Relaxed crystal structures

Zr8Ge7OsO32 (C2), relaxed in r2SCAN:
{"group": "C2", "cell": {"a": 9.725, "b": 21.142, "c": 6.844, "beta": 133.82}, "sites": [["Zr", "2a", 0, 0, 0], ["Zr", "2a", 0, 0.5004, 0], ["Zr", "2b", 0, 0.2457, 0.5], ["Zr", "2b", 0, 0.7472, 0.5], ["Zr", "4c", 0.2376, 0.3706, 0.9878], ["Zr", "4c", 0.248, 0.1203, 0.498], ["Ge", "2a", 0, 0.2439, 0], ["Ge", "2a", 0, 0.745, 0], ["Ge", "2b", 0, 0.4932, 0.5], ["Ge", "4c", 0.2485, 0.6241, 0], ["Ge", "4c", 0.248, 0.8711, 0.4984], ["Os", "2b", 0, 0.9778, 0.5], ["O", "4c", 0.0305, 0.1629, 0.7354], ["O", "4c", 0.0297, 0.6635, 0.7342], ["O", "4c", 0.0317, 0.9162, 0.2677], ["O", "4c", 0.038, 0.4118, 0.2477], ["O", "4c", 0.0453, 0.7889, 0.8283], ["O", "4c", 0.0461, 0.2872, 0.8278], ["O", "4c", 0.047, 0.5379, 0.3324], ["O", "4c", 0.0552, 0.036, 0.3345], ["O", "4c", 0.1985, 0.5834, 0.1692], ["O", "4c", 0.2002, 0.0814, 0.1654], ["O", "4c", 0.2027, 0.8306, 0.6744], ["O", "4c", 0.2052, 0.3303, 0.674], ["O", "4c", 0.2201, 0.206, 0.2657], ["O", "4c", 0.2207, 0.7064, 0.2664], ["O", "4c", 0.2227, 0.4542, 0.7628], ["O", "4c", 0.2485, 0.4574, 0.1746]]}

Zr8Ge7OsO32 (I-4), relaxed in r2SCAN:
{"group": "I-4", "cell": {"a": 6.922, "c": 21.134}, "sites": [["Os", "2a", 0, 0, 0], ["Ge", "2b", 0, 0, 0.5], ["Ge", "2c", 0, 0.5, 0.25], ["Ge", "2d", 0, 0.5, 0.75], ["Ge", "8g", 0.2476, 0.2476, 0.1253], ["Zr", "4e", 0, 0, 0.2497], ["Zr", "4f", 0, 0.5, 0.0017], ["Zr", "8g", 0.2467, 0.2487, 0.3745], ["O", "8g", 0.2339, 0.0534, 0.9552], ["O", "8g", 0.2201, 0.0469, 0.4594], ["O", "8g", 0.2195, 0.5479, 0.2095], ["O", "8g", 0.2183, 0.5452, 0.7085], ["O", "8g", 0.4668, 0.2938, 0.166], ["O", "8g", 0.0297, 0.2023, 0.1667], ["O", "8g", 0.2839, 0.0324, 0.0807], ["O", "8g", 0.2063, 0.4676, 0.0853]]}

RhZr7Ge8O32 (P1), relaxed in r2SCAN:
{"group": "P1", "cell": {"a": 6.856, "b": 11.741, "c": 6.898, "alpha": 108.11, "beta": 89.42, "gamma": 107.34}, "sites": [["Rh", "1a", 0.5498, 0.8401, 0.3099], ["Zr", "1a", 0.1846, 0.6257, 0.9387], ["Zr", "1a", 0.311, 0.3731, 0.5609], ["Zr", "1a", 0.9285, 0.1234, 0.1841], ["Zr", "1a", 0.063, 0.8739, 0.8161], ["Zr", "1a", 0.6912, 0.624, 0.4456], ["Zr", "1a", 0.812, 0.3742, 0.061], ["Zr", "1a", 0.442, 0.1226, 0.6769], ["Ge", "1a", 0.0654, 0.8807, 0.3212], ["Ge", "1a", 0.6857, 0.6251, 0.9364], ["Ge", "1a", 0.8115, 0.3738, 0.5614], ["Ge", "1a", 0.4346, 0.1269, 0.1784], ["Ge", "1a", 0.5652, 0.8864, 0.8318], ["Ge", "1a", 0.1919, 0.624, 0.4462], ["Ge", "1a", 0.3116, 0.373, 0.0605], ["Ge", "1a", 0.9393, 0.1235, 0.6826], ["O", "1a", 0.7783, 0.706, 0.7621], ["O", "1a", 0.9767, 0.7919, 0.491], ["O", "1a", 0.337, 0.9533, 0.3933], ["O", "1a", 0.4258, 0.5448, 0.8508], ["O", "1a", 0.6728, 0.7038, 0.2039], ["O", "1a", 0.0661, 0.792, 0.0585], ["O", "1a", 0.8642, 0.9492, 0.3029], ["O", "1a", 0.864, 0.5455, 0.9502], ["O", "1a", 0.5166, 0.2108, 0.0029], ["O", "1a", 0.7252, 0.2943, 0.7396], ["O", "1a", 0.0717, 0.4576, 0.6516], ["O", "1a", 0.172, 0.0413, 0.1027], ["O", "1a", 0.4338, 0.2066, 0.4426], ["O", "1a", 0.819, 0.2951, 0.2997], ["O", "1a", 0.6359, 0.4576, 0.5595], ["O", "1a", 0.6158, 0.0479, 0.1543], ["O", "1a", 0.282, 0.7068, 0.2666], ["O", "1a", 0.4764, 0.7944, 0.9977], ["O", "1a", 0.831, 0.9571, 0.897], ["O", "1a", 0.9322, 0.5451, 0.3514], ["O", "1a", 0.1797, 0.7057, 0.7049], ["O", "1a", 0.5681, 0.7912, 0.5665], ["O", "1a", 0.3766, 0.9554, 0.8012], ["O", "1a", 0.3685, 0.5425, 0.4482], ["O", "1a", 0.0223, 0.2056, 0.5049], ["O", "1a", 0.2243, 0.2935, 0.2403], ["O", "1a", 0.573, 0.4578, 0.1521], ["O", "1a", 0.6778, 0.044, 0.6094], ["O", "1a", 0.9366, 0.2081, 0.945], ["O", "1a", 0.3173, 0.2944, 0.7973], ["O", "1a", 0.1358, 0.4581, 0.0585], ["O", "1a", 0.117, 0.04, 0.6764]]}

RhZr7Ge8O32 (I-4), relaxed in r2SCAN:
{"group": "I-4", "cell": {"a": 6.881, "c": 21.193}, "sites": [["Rh", "2a", 0, 0, 0], ["Zr", "2b", 0, 0, 0.5], ["Zr", "2c", 0, 0.5, 0.25], ["Zr", "2d", 0, 0.5, 0.75], ["Zr", "8g", 0.2505, 0.2479, 0.1249], ["Ge", "4e", 0, 0, 0.2501], ["Ge", "4f", 0, 0.5, -0.0015], ["Ge", "8g", 0.248, 0.2512, 0.3755], ["O", "8g", 0.2195, 0.0472, 0.2093], ["O", "8g", 0.2194, 0.0471, 0.7092], ["O", "8g", 0.2218, 0.5476, 0.46], ["O", "8g", 0.2207, 0.546, 0.9587], ["O", "8g", 0.4691, 0.2934, 0.4155], ["O", "8g", 0.0284, 0.2055, 0.4163], ["O", "8g", 0.2959, 0.0317, 0.3343], ["O", "8g", 0.2024, 0.4702, 0.3345]]}

Zr8Ge7TcO32 (C2), relaxed in r2SCAN:
{"group": "C2", "cell": {"a": 9.718, "b": 21.148, "c": 6.843, "beta": 133.78}, "sites": [["Zr", "2a", 0, 0, 0], ["Zr", "2a", 0, 0.499, 0], ["Zr", "2b", 0, 0.2457, 0.5], ["Zr", "2b", 0, 0.7472, 0.5], ["Zr", "4c", 0.2376, 0.3706, 0.9882], ["Zr", "4c", 0.2497, 0.6204, 0.4998], ["Ge", "2a", 0, 0.2436, 0], ["Ge", "2a", 0, 0.745, 0], ["Ge", "2b", 0, 0.4931, 0.5], ["Ge", "4c", 0.2473, 0.8711, 0.4971], ["Ge", "4c", 0.2493, 0.6239, 0.0011], ["Tc", "2b", 0, 0.9802, 0.5], ["O", "4c", 0.0296, 0.1626, 0.7346], ["O", "4c", 0.0302, 0.6632, 0.7347], ["O", "4c", 0.0306, 0.9157, 0.2671], ["O", "4c", 0.0383, 0.4115, 0.2501], ["O", "4c", 0.0453, 0.7887, 0.828], ["O", "4c", 0.0464, 0.2869, 0.8282], ["O", "4c", 0.0474, 0.5377, 0.3325], ["O", "4c", 0.052, 0.0365, 0.3324], ["O", "4c", 0.2001, 0.0814, 0.166], ["O", "4c", 0.1999, 0.5828, 0.1704], ["O", "4c", 0.2021, 0.8305, 0.6736], ["O", "4c", 0.2055, 0.33, 0.6744], ["O", "4c", 0.2204, 0.2058, 0.2662], ["O", "4c", 0.2202, 0.7061, 0.2654], ["O", "4c", 0.2236, 0.4544, 0.7624], ["O", "4c", 0.2475, 0.4559, 0.1744]]}

Zr8Ge7WO32 (I-4), relaxed in r2SCAN:
{"group": "I-4", "cell": {"a": 6.932, "c": 21.129}, "sites": [["Zr", "4e", 0, 0, 0.2481], ["Zr", "4f", 0, 0.5, 0.5006], ["Zr", "8g", 0.2448, 0.251, 0.1246], ["Ge", "2a", 0, 0, 0], ["Ge", "2b", 0, 0, 0.5], ["Ge", "2c", 0, 0.5, 0.25], ["Ge", "8g", 0.2465, 0.7489, 0.6242], ["W", "2d", 0, 0.5, 0.75], ["O", "8g", 0.0295, 0.2977, 0.9166], ["O", "8g", 0.0323, 0.294, 0.4163], ["O", "8g", 0.0317, 0.7825, 0.669], ["O", "8g", 0.0348, 0.7929, 0.1646], ["O", "8g", 0.0447, 0.2182, 0.5416], ["O", "8g", 0.0466, 0.72, 0.2907], ["O", "8g", 0.0477, 0.2194, 0.0404], ["O", "8g", 0.0566, 0.7361, 0.7941]]}

Zr8Ge7OsO32 (C2), relaxed in PBE0:
{"group": "C2", "cell": {"a": 9.701, "b": 21.07, "c": 6.826, "beta": 133.82}, "sites": [["Zr", "2a", 0, 0, 0], ["Zr", "2a", 0, 0.5001, 0], ["Zr", "2b", 0, 0.2453, 0.5], ["Zr", "2b", 0, 0.7467, 0.5], ["Zr", "4c", 0.2375, 0.3703, 0.9878], ["Zr", "4c", 0.2477, 0.1198, 0.4978], ["Ge", "2a", 0, 0.2435, 0], ["Ge", "2a", 0, 0.7446, 0], ["Ge", "2b", 0, 0.4927, 0.5], ["Ge", "4c", 0.2483, 0.6238, 0.9999], ["Ge", "4c", 0.2482, 0.8707, 0.4989], ["Os", "2b", 0, 0.9771, 0.5], ["O", "4c", 0.0295, 0.6632, 0.7337], ["O", "4c", 0.0306, 0.1626, 0.7352], ["O", "4c", 0.0316, 0.9159, 0.2701], ["O", "4c", 0.0375, 0.4114, 0.2478], ["O", "4c", 0.0455, 0.7886, 0.8282], ["O", "4c", 0.0462, 0.2869, 0.8276], ["O", "4c", 0.047, 0.5375, 0.3323], ["O", "4c", 0.0551, 0.0355, 0.3343], ["O", "4c", 0.198, 0.583, 0.1689], ["O", "4c", 0.2001, 0.0811, 0.1656], ["O", "4c", 0.2029, 0.8301, 0.6749], ["O", "4c", 0.2055, 0.3299, 0.6744], ["O", "4c", 0.2201, 0.2054, 0.2657], ["O", "4c", 0.2208, 0.706, 0.2665], ["O", "4c", 0.2233, 0.4538, 0.7632], ["O", "4c", 0.2482, 0.4568, 0.1751]]}

PtZr8Ge7O32 (C2), relaxed in r2SCAN:
{"group": "C2", "cell": {"a": 9.686, "b": 21.128, "c": 6.835, "beta": 133.47}, "sites": [["Pt", "2a", 0, 0, 0], ["Zr", "2a", 0, 0.2712, 0], ["Zr", "2a", 0, 0.7729, 0], ["Zr", "2b", 0, 0.0257, 0.5], ["Zr", "2b", 0, 0.5265, 0.5], ["Zr", "4c", 0.235, 0.3966, 0.4864], ["Zr", "4c", 0.2499, 0.6457, 0.9983], ["Ge", "2a", 0, 0.5182, 0], ["Ge", "2b", 0, 0.2686, 0.5], ["Ge", "2b", 0, 0.7705, 0.5], ["Ge", "4c", 0.2498, 0.6495, 0.5001], ["Ge", "4c", 0.2497, 0.8965, 0.0003], ["O", "4c", 0.0298, 0.1884, 0.2361], ["O", "4c", 0.0304, 0.6889, 0.2353], ["O", "4c", 0.0312, 0.9413, 0.7768], ["O", "4c", 0.0385, 0.4375, 0.7488], ["O", "4c", 0.0451, 0.3128, 0.3273], ["O", "4c", 0.0452, 0.8147, 0.3283], ["O", "4c", 0.0469, 0.5639, 0.8335], ["O", "4c", 0.0489, 0.0608, 0.8302], ["O", "4c", 0.1987, 0.1069, 0.6664], ["O", "4c", 0.1988, 0.6095, 0.6696], ["O", "4c", 0.2028, 0.8563, 0.1751], ["O", "4c", 0.2054, 0.3557, 0.1743], ["O", "4c", 0.2209, 0.2315, 0.7658], ["O", "4c", 0.2207, 0.7322, 0.7665], ["O", "4c", 0.224, 0.479, 0.2561], ["O", "4c", 0.2427, 0.4843, 0.6568]]}

PdZr7Ge8O32 (C2), relaxed in r2SCAN:
{"group": "C2", "cell": {"a": 9.662, "b": 21.316, "c": 6.848, "beta": 134.47}, "sites": [["Pd", "2a", 0, 0, 0], ["Zr", "2a", 0, 0.48, 0], ["Zr", "2b", 0, 0.2301, 0.5], ["Zr", "2b", 0, 0.7305, 0.5], ["Zr", "4c", 0.2458, 0.8552, 0.0048], ["Zr", "4c", 0.2465, 0.6049, 0.4918], ["Ge", "2a", 0, 0.231, 0], ["Ge", "2a", 0, 0.7301, 0], ["Ge", "2b", 0, 0.4724, 0.5], ["Ge", "2b", 0, 0.9768, 0.5], ["Ge", "4c", 0.2425, 0.6055, 0.989], ["Ge", "4c", 0.2454, 0.3538, 0.491], ["O", "4c", 0.0267, 0.3114, 0.3125], ["O", "4c", 0.0277, 0.5641, 0.8262], ["O", "4c", 0.0315, 0.0657, 0.8307], ["O", "4c", 0.0318, 0.8138, 0.3252], ["O", "4c", 0.0424, 0.9415, 0.7804], ["O", "4c", 0.0448, 0.6879, 0.2624], ["O", "4c", 0.0469, 0.1882, 0.2655], ["O", "4c", 0.0479, 0.4388, 0.7762], ["O", "4c", 0.2, 0.6451, 0.7269], ["O", "4c", 0.2011, 0.1444, 0.7352], ["O", "4c", 0.214, 0.3965, 0.2401], ["O", "4c", 0.2144, 0.5205, 0.6684], ["O", "4c", 0.217, 0.0208, 0.6718], ["O", "4c", 0.2205, 0.7691, 0.1739], ["O", "4c", 0.2231, 0.2697, 0.1772], ["O", "4c", 0.2372, 0.8925, 0.2694]]}

Zr8Ge7MoO32 (I-4), relaxed in r2SCAN:
{"group": "I-4", "cell": {"a": 6.928, "c": 21.138}, "sites": [["Zr", "4e", 0, 0, 0.2482], ["Zr", "4f", 0, 0.5, 0.5005], ["Zr", "8g", 0.2454, 0.2508, 0.1246], ["Ge", "2a", 0, 0, 0], ["Ge", "2b", 0, 0, 0.5], ["Ge", "2c", 0, 0.5, 0.25], ["Ge", "8g", 0.2466, 0.7489, 0.6243], ["Mo", "2d", 0, 0.5, 0.75], ["O", "8g", 0.0297, 0.2976, 0.9166], ["O", "8g", 0.0315, 0.7838, 0.6687], ["O", "8g", 0.0322, 0.2942, 0.4163], ["O", "8g", 0.0344, 0.7929, 0.1646], ["O", "8g", 0.045, 0.2183, 0.5415], ["O", "8g", 0.0468, 0.7201, 0.2907], ["O", "8g", 0.0478, 0.2194, 0.0404], ["O", "8g", 0.055, 0.7354, 0.7943]]}

Zr8Ge7RuO32 (C2), relaxed in r2SCAN:
{"group": "C2", "cell": {"a": 9.719, "b": 21.147, "c": 6.836, "beta": 133.84}, "sites": [["Zr", "2a", 0, 0, 0], ["Zr", "2a", 0, 0.5004, 0], ["Zr", "2b", 0, 0.2462, 0.5], ["Zr", "2b", 0, 0.7473, 0.5], ["Zr", "4c", 0.239, 0.3709, 0.9891], ["Zr", "4c", 0.248, 0.1206, 0.4986], ["Ge", "2a", 0, 0.2442, 0], ["Ge", "2a", 0, 0.7452, 0], ["Ge", "2b", 0, 0.4936, 0.5], ["Ge", "4c", 0.2481, 0.8718, 0.4985], ["Ge", "4c", 0.2487, 0.6242, 0.9999], ["Ru", "2b", 0, 0.9787, 0.5], ["O", "4c", 0.0297, 0.6636, 0.7341], ["O", "4c", 0.0306, 0.1632, 0.7355], ["O", "4c", 0.031, 0.9162, 0.265], ["O", "4c", 0.0371, 0.4122, 0.247], ["O", "4c", 0.0463, 0.2875, 0.8281], ["O", "4c", 0.0457, 0.789, 0.8285], ["O", "4c", 0.0471, 0.5381, 0.3323], ["O", "4c", 0.0539, 0.0365, 0.3346], ["O", "4c", 0.1985, 0.5834, 0.1687], ["O", "4c", 0.2, 0.0816, 0.1658], ["O", "4c", 0.2024, 0.831, 0.6738], ["O", "4c", 0.2051, 0.3306, 0.6737], ["O", "4c", 0.2202, 0.2062, 0.2658], ["O", "4c", 0.2207, 0.7066, 0.2665], ["O", "4c", 0.2228, 0.4547, 0.7638], ["O", "4c", 0.2495, 0.9571, 0.8194]]}
